Relaxed surfaces of Cu2ZnGeTe3S (P1)

Miller indices refer to the conventional cell with roughly a = 5.8 Å, b = 5.8 Å, c = 7.1 Å, alpha = 65.9°, beta = 65.9°, gamma = 90.0°. A slab's termination, or an adsorbate's site, needn't be the most stable one. Unless it was free, the lattice is the bulk crystal's, which may come from another functional.

A (101) slab (6 Cu, 3 Ge, 3 S, 9 Te and 3 Zn atoms), relaxed in r2SCAN with the first 10 atoms held:
24
Lattice="5.8463 0 0 -2.8446 6.4776 0 0 0 29.1855" pbc="T T F"
Te 1.48 5.855 11.578
Cu 3.099 3.938 12.369
Te 1.556 1.926 12.838
Cu -0.092 6.27 13.584
S -1.4 4.502 14.138
Ge -0.085 2.672 14.735
Te 4.293 0.627 15.462
Zn 3.101 5.141 15.964
Te 1.441 3.249 16.817
Cu 3.061 1.332 17.607
Te 1.226 4.551 7.259
Cu 3.009 6.034 7.964
Cu 2.41 2.745 8.6
S 1.55 0.681 8.938
Ge 0.019 5.27 9.472
Te 4.31 3.258 10.174
Zn 0.113 1.284 10.759
Te -1.337 5.792 18.085
Cu -0.012 3.754 18.929
S 4.499 1.926 19.245
Ge 5.711 0.06 20.013
Zn 2.72 2.346 20.598
Te 1.427 4.547 20.885
Te 1.285 0.763 22.003

A (101) slab (12 Cu, 6 Ge, 6 S, 18 Te and 6 Zn atoms), relaxed in r2SCAN with the first 22 atoms held:
48
Lattice="7.0747 0 0 -2.3732 10.7058 0 0 0 29.9758" pbc="T T F"
Te 0.042 1.644 11.578
Te 2.392 6.997 11.578
Cu 4.71 0.932 12.369
Cu -0.014 6.285 12.369
Te 3.489 3.153 12.838
Te -1.235 8.506 12.838
Cu 1.054 2.916 13.584
Cu 3.405 8.269 13.584
S -0.039 4.824 14.138
S 2.312 10.177 14.138
Ge 4.831 4.357 14.735
Ge 0.107 9.71 14.735
Te 1.199 1.17 15.462
Te 3.549 6.523 15.462
Zn 5.811 0.446 15.964
Zn 1.087 5.799 15.964
Te 4.746 2.727 16.817
Te 0.022 8.08 16.817
Cu 2.34 2.015 17.607
Cu 4.691 7.368 17.607
Te 1.118 4.236 18.077
Te 3.469 9.589 18.077
Te 1.297 7.732 7.323
Te 5.996 2.41 7.388
Cu 6.629 0.16 8.03
Cu -0.814 7.459 8.64
Cu 3.83 2.119 8.727
S 2.341 3.752 8.904
S 4.662 8.993 8.987
Ge 2.384 8.543 9.421
Ge 0.194 3.28 9.484
Te 3.603 0.085 10.212
Te -1.117 5.459 10.19
Zn 3.465 4.741 10.671
Zn -1.24 10.11 10.707
Cu 5.796 3.863 18.902
Cu 1.013 9.123 18.933
S 4.612 5.796 19.249
S 2.388 0.468 19.256
Ge 0.158 0.247 19.909
Ge 2.446 5.35 20.019
Zn -1.458 7.418 20.421
Zn 3.472 1.93 20.592
Cu 2.77 9.116 20.6
Te 5.982 2.298 20.921
Te 1.062 7.366 21.036
Te 4.844 9.327 21.971
Te 2.57 3.821 22.052

A (011) slab (12 Cu, 6 Ge, 6 S, 18 Te and 6 Zn atoms), relaxed in r2SCAN with the first 22 atoms held:
48
Lattice="7.0747 0 0 2.3341 10.6988 0 0 0 29.9861" pbc="T T F"
Te 7.013 1.562 11.514
Te 4.643 6.911 11.514
Cu 2.345 0.932 12.372
Cu 7.049 6.281 12.372
Te 3.486 3.204 12.765
Te 8.19 8.554 12.765
Zn 5.949 2.858 13.576
Zn 3.578 8.208 13.576
S 7.075 4.844 14.16
S 4.704 10.194 14.16
Ge 2.204 4.354 14.739
Ge 6.909 9.704 14.739
Te 5.917 1.106 15.534
Te 3.547 6.456 15.534
Cu 1.277 0.424 15.917
Cu 5.981 5.773 15.917
Te 2.289 2.645 16.757
Te 6.994 7.995 16.757
Cu 4.696 2.016 17.614
Cu 2.325 7.365 17.614
Te 5.837 4.288 18.007
Te 3.466 9.637 18.007
Te 5.723 7.745 7.278
Te 1.05 2.361 7.392
Cu 0.298 0.171 8.103
Zn 7.798 7.3 8.653
Zn 3.25 2.076 8.805
S 4.729 3.81 8.86
S 2.372 8.945 8.974
Ge 6.836 3.274 9.519
Ge 4.623 8.535 9.453
Te 3.563 0.001 10.293
Te 1.183 5.364 10.275
Cu 3.645 4.677 10.652
Cu 8.362 10.053 10.653
Zn 1.187 3.864 18.926
Zn 5.886 9.187 18.894
S 4.693 0.503 19.281
S 2.377 5.879 19.305
Ge 6.893 0.185 19.977
Ge 4.529 5.307 20.044
Cu 3.621 1.903 20.568
Cu 1.636 7.36 20.747
Te 6.022 7.354 20.812
Te 1.171 2.216 20.935
Cu 3.963 8.359 21.626
Te 4.368 3.804 22.044
Te 8.935 9.421 22.143

A (010) slab (6 Cu, 3 Ge, 3 S, 9 Te and 3 Zn atoms), relaxed in r2SCAN with the first 10 atoms held:
24
Lattice="5.851 0 0 2.9046 6.5217 0 0 0 29.2207" pbc="T T F"
Te 4.329 5.776 11.693
Cu 3.002 3.659 12.329
S 4.327 1.889 12.944
Cu 3.035 0.106 13.487
Te 7.238 4.512 14.141
Ge 5.668 2.504 14.748
Te 1.413 0.518 15.454
Zn 2.701 5.116 16.32
Te 4.29 3.103 16.892
Cu 2.964 0.985 17.528
S 4.719 4.42 7.652
Cu 3.085 5.725 8.042
Cu 3.286 3.086 8.658
Te 4.28 0.685 8.837
Ge 5.714 5.147 9.565
Te 1.437 3.159 10.306
Zn 5.622 1.216 11.095
S 7.204 5.739 18.129
Cu 5.865 4.005 18.711
Te 1.276 1.809 19.262
Ge 8.541 6.268 19.99
Te 4.369 4.44 20.732
Zn 3.185 2.163 20.91
Te 4.389 0.311 22.135

A (110) slab (8 Cu, 4 Ge, 4 S, 12 Te and 4 Zn atoms), relaxed in r2SCAN with the first 16 atoms held:
32
Lattice="7.1564 0 0 -0.0117 8.2985 0 0 0 25.3203" pbc="T T F"
Ge 4.787 4.163 10.471
Cu 5.058 0.014 10.702
Zn 1.186 1.909 10.676
Cu 1.141 6.47 10.707
Te 0.099 4.217 11.42
Te 3.604 6.304 11.412
S 0.06 0.002 11.48
Te 3.675 2.034 11.509
Ge 0.051 0.021 13.811
Cu 3.561 2.327 14.047
Cu 0.311 4.17 14.042
Zn 3.595 6.065 14.016
Te 2.519 0.075 14.761
Te 6.025 2.161 14.752
S 2.469 4.157 14.821
Te 6.084 6.19 14.85
Ge 2.398 0.057 6.666
Cu 5.965 2.295 7.835
Zn 5.978 6.216 7.846
Cu 2.67 4.192 7.893
Te 1.284 2.115 8.021
Te 4.748 0.124 8.06
S 4.87 4.2 8.136
Te 1.344 6.306 8.096
Ge 2.45 4.211 17.173
Cu 2.729 0.03 17.388
Zn 6.013 1.909 17.41
Cu 5.992 6.481 17.404
S 4.876 0.009 17.923
Te 4.878 4.243 18.115
Te 1.297 6.319 18.19
Te 1.377 2.086 18.261
